Relaxed structures from a DFT study of Mg on Co's site in Co (Fm-3m)

They can include metastable forms and reference structures, such as a clean host or a free molecule. Learned potentials proposed many of the starting structures, and made any amorphous part.

A periodic cell (Co107Mg, net moment 180.5 μB), relaxed in RPBE:
108
Lattice="0 -10.6665 0 -10.6665 0 0 0 0 -10.6665" pbc="T T T"
Co -5.333 -8.889 -10.659
Co 0 -3.555 -10.659
Co -5.333 -10.659 -8.889
Co -7.142 -8.889 -8.889
Co -3.524 -8.889 -8.889
Mg 0 -8.889 -8.889
Co -5.333 -7.119 -8.889
Co -8.827 -7.049 -8.889
Co -1.84 -7.049 -8.889
Co 0 -5.365 -8.889
Co -7.103 -5.326 -8.889
Co -3.563 -5.326 -8.889
Co -8.896 -3.555 -8.889
Co -5.333 -3.555 -8.889
Co -1.77 -3.555 -8.889
Co -7.103 -1.785 -8.889
Co -3.563 -1.785 -8.889
Co 0 -1.746 -8.889
Co -8.827 -0.062 -8.889
Co -1.84 -0.062 -8.889
Co -5.333 -8.889 -7.119
Co -7.103 -7.102 -7.102
Co -3.563 -7.102 -7.102
Co -8.88 -5.326 -7.102
Co -5.333 -5.328 -7.109
Co -1.786 -5.326 -7.102
Co -7.106 -3.555 -7.109
Co -3.561 -3.555 -7.109
Co 0 -3.555 -7.119
Co -8.88 -1.785 -7.102
Co -5.333 -1.783 -7.109
Co -1.786 -1.785 -7.102
Co -7.103 -0.009 -7.102
Co -3.563 -0.009 -7.102
Co -8.827 -8.889 -7.049
Co -1.84 -8.889 -7.049
Co 0 -7.049 -7.049
Co 0 -0.062 -7.049
Co 0 -8.889 -5.365
Co -7.103 -8.889 -5.326
Co -3.563 -8.889 -5.326
Co -8.88 -7.102 -5.326
Co -5.333 -7.109 -5.328
Co -1.786 -7.102 -5.326
Co -7.107 -5.329 -5.329
Co -3.559 -5.329 -5.329
Co 0 -5.326 -5.326
Co -8.887 -3.555 -5.328
Co -5.333 -3.555 -5.334
Co -1.78 -3.555 -5.328
Co -7.107 -1.782 -5.329
Co -3.559 -1.782 -5.329
Co 0 -1.785 -5.326
Co -8.88 -0.009 -5.326
Co -5.333 -0.002 -5.328
Co -1.786 -0.009 -5.326
Co 0 -10.659 -3.555
Co -8.896 -8.889 -3.555
Co -5.333 -8.889 -3.555
Co -1.77 -8.889 -3.555
Co -7.106 -7.109 -3.555
Co -3.561 -7.109 -3.555
Co 0 -7.119 -3.555
Co -8.887 -5.328 -3.555
Co -5.333 -5.334 -3.555
Co -1.78 -5.328 -3.555
Co -7.112 -3.555 -3.555
Co -3.555 -3.555 -3.555
Co 0 -3.555 -3.555
Co -8.887 -1.783 -3.555
Co -5.333 -1.777 -3.555
Co -1.78 -1.783 -3.555
Co -7.106 -0.002 -3.555
Co -3.561 -0.002 -3.555
Co -7.103 -8.889 -1.785
Co -3.563 -8.889 -1.785
Co -8.88 -7.102 -1.785
Co -5.333 -7.109 -1.783
Co -1.786 -7.102 -1.785
Co -7.107 -5.329 -1.782
Co -3.559 -5.329 -1.782
Co 0 -5.326 -1.785
Co -8.887 -3.555 -1.783
Co -5.333 -3.555 -1.777
Co -1.78 -3.555 -1.783
Co -7.107 -1.782 -1.782
Co -3.559 -1.782 -1.782
Co 0 -1.785 -1.785
Co -8.88 -0.009 -1.785
Co -5.333 -0.002 -1.783
Co -1.786 -0.009 -1.785
Co 0 -8.889 -1.746
Co -8.827 -8.889 -0.062
Co -1.84 -8.889 -0.062
Co 0 -7.049 -0.062
Co 0 -0.062 -0.062
Co -7.103 -7.102 -0.009
Co -3.563 -7.102 -0.009
Co -8.88 -5.326 -0.009
Co -5.333 -5.328 -0.002
Co -1.786 -5.326 -0.009
Co -7.106 -3.555 -0.002
Co -3.561 -3.555 -0.002
Co -8.88 -1.785 -0.009
Co -5.333 -1.783 -0.002
Co -1.786 -1.785 -0.009
Co -7.103 -0.009 -0.009
Co -3.563 -0.009 -0.009

A periodic cell (Co107Mg, net moment 171.3 μB), relaxed in PBEsol:
108
Lattice="0 -10.3999 0 -10.3999 0 0 0 0 -10.3999" pbc="T T T"
Co -5.2 -8.667 -10.393
Co 0 -3.467 -10.393
Co -5.2 -10.393 -8.667
Co -6.961 -8.667 -8.667
Co -3.439 -8.667 -8.667
Mg 0 -8.667 -8.667
Co -8.609 -6.876 -8.667
Co -5.2 -6.94 -8.667
Co -1.791 -6.876 -8.667
Co -6.926 -5.193 -8.667
Co -3.474 -5.193 -8.667
Co 0 -5.228 -8.667
Co -8.673 -3.467 -8.667
Co -5.2 -3.467 -8.667
Co -1.727 -3.467 -8.667
Co -6.926 -1.74 -8.667
Co -3.474 -1.74 -8.667
Co 0 -1.706 -8.667
Co -8.609 -0.057 -8.667
Co -1.791 -0.057 -8.667
Co -8.609 -8.667 -6.876
Co -5.2 -8.667 -6.94
Co -1.791 -8.667 -6.876
Co -6.926 -6.926 -6.926
Co -3.474 -6.926 -6.926
Co 0 -6.876 -6.876
Co -8.659 -5.192 -6.926
Co -5.2 -5.195 -6.932
Co -1.741 -5.192 -6.926
Co -6.929 -3.467 -6.932
Co -3.471 -3.467 -6.932
Co 0 -3.467 -6.94
Co -8.659 -1.741 -6.926
Co -5.2 -1.738 -6.932
Co -1.741 -1.741 -6.926
Co 0 -0.057 -6.876
Co -6.926 -0.007 -6.926
Co -3.474 -0.007 -6.926
Co -6.926 -8.667 -5.193
Co -3.474 -8.667 -5.193
Co 0 -8.667 -5.228
Co -8.659 -6.926 -5.192
Co -5.2 -6.932 -5.195
Co -1.741 -6.926 -5.192
Co -6.93 -5.196 -5.196
Co -3.47 -5.196 -5.196
Co 0 -5.193 -5.193
Co -8.665 -3.467 -5.195
Co -5.2 -3.467 -5.201
Co -1.735 -3.467 -5.195
Co -6.93 -1.737 -5.196
Co -3.47 -1.737 -5.196
Co 0 -1.74 -5.193
Co -8.659 -0.007 -5.192
Co -5.2 -0.002 -5.195
Co -1.741 -0.007 -5.192
Co 0 -10.393 -3.467
Co -8.673 -8.667 -3.467
Co -5.2 -8.667 -3.467
Co -1.727 -8.667 -3.467
Co -6.929 -6.932 -3.467
Co -3.471 -6.932 -3.467
Co 0 -6.94 -3.467
Co -8.665 -5.195 -3.467
Co -5.2 -5.201 -3.467
Co -1.735 -5.195 -3.467
Co -6.935 -3.467 -3.467
Co -3.465 -3.467 -3.467
Co 0 -3.467 -3.467
Co -8.665 -1.738 -3.467
Co -5.2 -1.732 -3.467
Co -1.735 -1.738 -3.467
Co -6.929 -0.002 -3.467
Co -3.471 -0.002 -3.467
Co -6.926 -8.667 -1.74
Co -3.474 -8.667 -1.74
Co 0 -8.667 -1.706
Co -8.659 -6.926 -1.741
Co -5.2 -6.932 -1.738
Co -1.741 -6.926 -1.741
Co -6.93 -5.196 -1.737
Co -3.47 -5.196 -1.737
Co 0 -5.193 -1.74
Co -8.665 -3.467 -1.738
Co -5.2 -3.467 -1.732
Co -1.735 -3.467 -1.738
Co -6.93 -1.737 -1.737
Co -3.47 -1.737 -1.737
Co 0 -1.74 -1.74
Co -8.659 -0.007 -1.741
Co -5.2 -0.002 -1.738
Co -1.741 -0.007 -1.741
Co -8.609 -8.667 -0.057
Co -1.791 -8.667 -0.057
Co 0 -6.876 -0.057
Co 0 -0.057 -0.057
Co -6.926 -6.926 -0.007
Co -3.474 -6.926 -0.007
Co -8.659 -5.192 -0.007
Co -5.2 -5.195 -0.002
Co -1.741 -5.192 -0.007
Co -6.929 -3.467 -0.002
Co -3.471 -3.467 -0.002
Co -8.659 -1.741 -0.007
Co -5.2 -1.738 -0.002
Co -1.741 -1.741 -0.007
Co -6.926 -0.007 -0.007
Co -3.474 -0.007 -0.007
